Relaxed crystal structures

Rb3Nb2V3O14 (P31m), relaxed in r2SCAN:
{"group": "P31m", "cell": {"a": 8.916, "c": 5.371}, "sites": [["Rb", "3c", 0.3696, 0, 0], ["Nb", "2b", "1/3", "2/3", 0.4846], ["V", "3c", 0.777, 0, 0.4923], ["O", "2b", "1/3", "2/3", 0.814], ["O", "3c", 0.1626, 0, 0.4287], ["O", "3c", 0.7569, 0, 0.7885], ["O", "6d", 0.1647, 0.7169, 0.371]]}

K3Nb2V3O14 (P31m), relaxed in r2SCAN:
{"group": "P31m", "cell": {"a": 8.965, "c": 4.883}, "sites": [["K", "3c", 0.3605, 0, 0], ["Nb", "2b", "1/3", "2/3", 0.4833], ["V", "3c", 0.7787, 0, 0.495], ["O", "2b", "1/3", "2/3", 0.8465], ["O", "3c", 0.1623, 0, 0.422], ["O", "3c", 0.7644, 0, 0.8218], ["O", "6d", 0.1648, 0.7186, 0.3717]]}

Ag3V5O14 (P31m), relaxed in r2SCAN:
{"group": "P31m", "cell": {"a": 8.625, "c": 4.617}, "sites": [["Ag", "3c", 0.4123, 0, 0], ["V", "2b", "1/3", "2/3", 0.4466], ["V", "3c", 0.7767, 0, 0.43], ["O", "2b", "1/3", "2/3", 0.8023], ["O", "3c", 0.1747, 0, 0.327], ["O", "3c", 0.7731, 0, 0.7747], ["O", "6d", 0.164, 0.6999, 0.3183]]}

K3Nb2V3O14 (P31m), relaxed in r2SCAN:
{"group": "P31m", "cell": {"a": 9.218, "c": 4.181}, "sites": [["K", "3c", 0.3573, 0, 0], ["Nb", "2b", "1/3", "2/3", 0.4369], ["V", "3c", 0.7843, 0, 0.5795], ["O", "2b", "1/3", "2/3", -0.0022], ["O", "3c", 0.1596, 0, 0.4953], ["O", "3c", 0.7809, 0, -0.0365], ["O", "6d", 0.1669, 0.724, 0.495]]}

Tl3V5O14 (P31m), relaxed in PBEsol:
{"group": "P31m", "cell": {"a": 8.687, "c": 5.45}, "sites": [["Tl", "3c", 0.4175, 0, 0], ["V", "2b", "1/3", "2/3", 0.4941], ["V", "3c", 0.7746, 0, 0.6884], ["O", "2b", "1/3", "2/3", 0.1901], ["O", "3c", 0.1667, 0, 0.6154], ["O", "3c", 0.7641, 0, 0.9828], ["O", "6d", 0.1686, 0.7046, 0.6018]]}

Tl3V5O14 (P31m), relaxed in r2SCAN:
{"group": "P31m", "cell": {"a": 8.735, "c": 5.276}, "sites": [["Tl", "3c", 0.4088, 0, 0], ["V", "2b", "1/3", "2/3", 0.4847], ["V", "3c", 0.7775, 0, 0.6675], ["O", "2b", "1/3", "2/3", 0.1719], ["O", "3c", 0.1677, 0, 0.582], ["O", "3c", 0.7766, 0, 0.9708], ["O", "6d", 0.1688, 0.7046, 0.5929]]}

Rb3V5O14 (P31m), relaxed in r2SCAN:
{"group": "P31m", "cell": {"a": 8.725, "c": 5.492}, "sites": [["Rb", "3c", 0.4052, 0, 0], ["V", "2b", "1/3", "2/3", 0.4937], ["V", "3c", 0.7776, 0, 0.669], ["O", "2b", "1/3", "2/3", 0.1952], ["O", "3c", 0.1676, 0, 0.5843], ["O", "3c", 0.7786, 0, 0.9603], ["O", "6d", 0.1694, 0.7054, 0.6005]]}

Cs3V5O14 (P31m), relaxed in PBEsol:
{"group": "P31m", "cell": {"a": 8.703, "c": 6.168}, "sites": [["Cs", "3c", 0.4087, 0, 0], ["V", "2b", "1/3", "2/3", 0.5037], ["V", "3c", 0.7761, 0, 0.6674], ["O", "2b", "1/3", "2/3", 0.2371], ["O", "3c", 0.1659, 0, 0.5956], ["O", "3c", 0.7739, 0, 0.9283], ["O", "6d", 0.1699, 0.7062, 0.601]]}
